Relaxed crystal structures

ZrCuP (Pnma), relaxed in r2SCAN:
{"group": "Pnma", "cell": {"a": 6.332, "b": 3.679, "c": 7.668}, "sites": [["Zr", "4c", 0.0233, 0.25, 0.6703], ["Cu", "4c", 0.1454, 0.25, 0.0656], ["P", "4c", 0.7772, 0.25, 0.1227]]}

Ti5CuP3 (Amm2), relaxed in r2SCAN:
{"group": "Amm2", "cell": {"a": 3.438, "b": 11.35, "c": 6.501}, "sites": [["Cu", "2a", 0, 0, 0.255], ["Ti", "4d", 0, 0.1265, 0.8728], ["Ti", "2b", 0.5, 0, 0.5952], ["Ti", "4e", 0.5, 0.2935, 0.697], ["P", "4d", 0, 0.336, -0.0067], ["P", "2b", 0.5, 0, 0.0119]]}

Ti4Cu2P3 (Amm2), relaxed in r2SCAN:
{"group": "Amm2", "cell": {"a": 3.484, "b": 11.17, "c": 6.291}, "sites": [["Ti", "2a", 0, 0, 0.255], ["Cu", "4d", 0, 0.1319, 0.883], ["Ti", "2b", 0.5, 0, 0.6011], ["Ti", "4e", 0.5, 0.3001, 0.7085], ["P", "4d", 0, 0.334, 0.0121], ["P", "2b", 0.5, 0, 0.9898]]}

Nb5CuP3 (Amm2), relaxed in r2SCAN:
{"group": "Amm2", "cell": {"a": 3.486, "b": 11.736, "c": 6.636}, "sites": [["Cu", "2a", 0, 0, 0.255], ["Nb", "4d", 0, 0.1248, 0.8716], ["Nb", "2b", 0.5, 0, 0.5826], ["Nb", "4e", 0.5, 0.2912, 0.6972], ["P", "4d", 0, 0.3354, 0.9919], ["P", "2b", 0.5, 0, 0.0232]]}

Ti3CuP2 (Pmc21), relaxed in r2SCAN:
{"group": "Pmc2_1", "cell": {"a": 3.48, "b": 7.399, "c": 6.509}, "sites": [["Ti", "2a", 0, 0.4202, 0.025], ["Cu", "2a", 0, 0.8029, 0.1439], ["P", "2a", 0, 0.8904, 0.706], ["Ti", "2b", 0.5, 0.0747, 0.9293], ["Ti", "2b", 0.5, 0.702, 0.8546], ["P", "2b", 0.5, 0.6124, 0.2318]]}

Ti3CuP2 (P-4m2), relaxed in r2SCAN:
{"group": "P-4m2", "cell": {"a": 3.571, "c": 6.619}, "sites": [["Cu", "1a", 0, 0, 0], ["Ti", "1b", 0.5, 0.5, 0], ["Ti", "2g", 0, 0.5, 0.3551], ["P", "2g", 0, 0.5, 0.734]]}

Ti5CuP2 (Cmcm), relaxed in r2SCAN:
{"group": "Cmcm", "cell": {"a": 12.738, "b": 7.323, "c": 5.05}, "sites": [["Ti", "8e", 0.3284, 0, 0], ["Ti", "4c", 0, 0.2397, 0.25], ["Ti", "8g", 0.1299, 0.8699, 0.25], ["Cu", "4c", 0, 0.5998, 0.25], ["P", "8g", 0.3104, 0.692, 0.25]]}

Na7Cu4P4 (Pm), relaxed in r2SCAN:
{"group": "Pm", "cell": {"a": 8.643, "b": 5.037, "c": 7.04, "beta": 91.12}, "sites": [["Cu", "2c", 0, 0.2503, 0], ["Cu", "2c", 0.4919, 0.2493, 0.4864], ["P", "1a", 0.0008, 0, 0.2558], ["P", "1a", 0.4808, 0, 0.7435], ["P", "1b", 0.0036, 0.5, 0.7447], ["P", "1b", 0.501, 0.5, 0.2273], ["Na", "1a", 0.1205, 0, 0.6391], ["Na", "1a", 0.3241, 0, 0.1274], ["Na", "1a", 0.6756, 0, 0.128], ["Na", "1b", 0.1744, 0.5, 0.3565], ["Na", "1b", 0.8246, 0.5, 0.3865], ["Na", "1b", 0.3271, 0.5, 0.8446], ["Na", "1b", 0.6801, 0.5, 0.824]]}

Ti5CuP2 (C2), relaxed in r2SCAN:
{"group": "I2", "cell": {"a": 10.012, "b": 4.892, "c": 9.596, "beta": 88.76}, "sites": [["Cu", "4c", 0.0934, 0.239, 0.0843], ["Ti", "4c", 0.9102, 0.7901, 0.0983], ["Ti", "4c", 0.0095, 1.0091, 0.3549], ["Ti", "4c", 0.6431, 0.0275, 0.0121], ["Ti", "4c", 0.2248, 0.7739, 0.2097], ["Ti", "4c", 0.8033, 0.2803, 0.219], ["P", "4c", 0.0276, 0.5017, 0.2864], ["P", "4c", 0.7092, 0.5306, 0.0141]]}

Rh4Cu2P3 (P-3m1), relaxed in r2SCAN:
{"group": "P-3m1", "cell": {"a": 3.881, "c": 9.484}, "sites": [["P", "1a", 0, 0, 0], ["P", "2d", "1/3", "2/3", 0.661], ["Cu", "2c", 0, 0, 0.2494], ["Rh", "2d", "1/3", "2/3", 0.41], ["Rh", "2d", "1/3", "2/3", 0.9114]]}

Rh4Cu2P3 (I4/mmm), relaxed in r2SCAN:
{"group": "I4/mmm", "cell": {"a": 3.92, "c": 16.176}, "sites": [["Cu", "4d", 0, 0.5, 0.25], ["Rh", "8g", 0, 0.5, 0.0858], ["P", "2a", 0, 0, 0], ["P", "4e", 0, 0, 0.335]]}

Ti5CuP3 (Amm2), relaxed in PBEsol:
{"group": "Amm2", "cell": {"a": 3.399, "b": 11.278, "c": 6.455}, "sites": [["Cu", "2a", 0, 0, 0.255], ["Ti", "4d", 0, 0.1269, 0.8731], ["Ti", "2b", 0.5, 0, 0.5945], ["Ti", "4e", 0.5, 0.2937, 0.6978], ["P", "4d", 0, 0.336, 0.9939], ["P", "2b", 0.5, 0, 0.0112]]}

Ti4CuP3 (P-31m), relaxed in PBEsol:
{"group": "P-31m", "cell": {"a": 7.12, "c": 5.042}, "sites": [["Cu", "2c", "1/3", "2/3", 0], ["Ti", "2d", "1/3", "2/3", 0.5], ["Ti", "6k", 0.2562, 0, 0.253], ["P", "6k", 0.6145, 0, 0.2593]]}

Zr5CuP3 (Amm2), relaxed in r2SCAN:
{"group": "Amm2", "cell": {"a": 3.639, "b": 12.316, "c": 7.001}, "sites": [["Cu", "2a", 0, 0, 0.255], ["Zr", "4d", 0, 0.1245, 0.8843], ["Zr", "2b", 0.5, 0, 0.5896], ["Zr", "4e", 0.5, 0.2973, 0.7143], ["P", "4d", 0, 0.3345, 1.0061], ["P", "2b", 0.5, 0, 0.0368]]}

Zr2CuP (P21/m), relaxed in PBEsol:
{"group": "P2_1/m", "cell": {"a": 5.27, "b": 3.66, "c": 7.44, "beta": 98.96}, "sites": [["Zr", "2e", 0.318, 0.25, 0.849], ["Zr", "2e", 0.2213, 0.25, 0.3666], ["Cu", "2e", 0.1549, 0.75, 0.0698], ["P", "2e", 0.2739, 0.75, 0.6095]]}

Ti2CuP (P21/m), relaxed in r2SCAN:
{"group": "P2_1/m", "cell": {"a": 4.953, "b": 3.499, "c": 7.019, "beta": 110.57}, "sites": [["Ti", "2e", 0.3006, 0.25, 0.0698], ["Ti", "2e", 0.2893, 0.25, 0.5777], ["Cu", "2e", 0.1592, 0.75, 0.2892], ["P", "2e", 0.1547, 0.75, 0.7914]]}

Zr2CuP (P21/m), relaxed in r2SCAN:
{"group": "P2_1/m", "cell": {"a": 5.278, "b": 3.655, "c": 7.566, "beta": 110.63}, "sites": [["Zr", "2e", 0.2947, 0.25, 0.0706], ["Zr", "2e", 0.2884, 0.25, 0.5742], ["Cu", "2e", 0.1475, 0.75, 0.2858], ["P", "2e", 0.1488, 0.75, 0.7893]]}
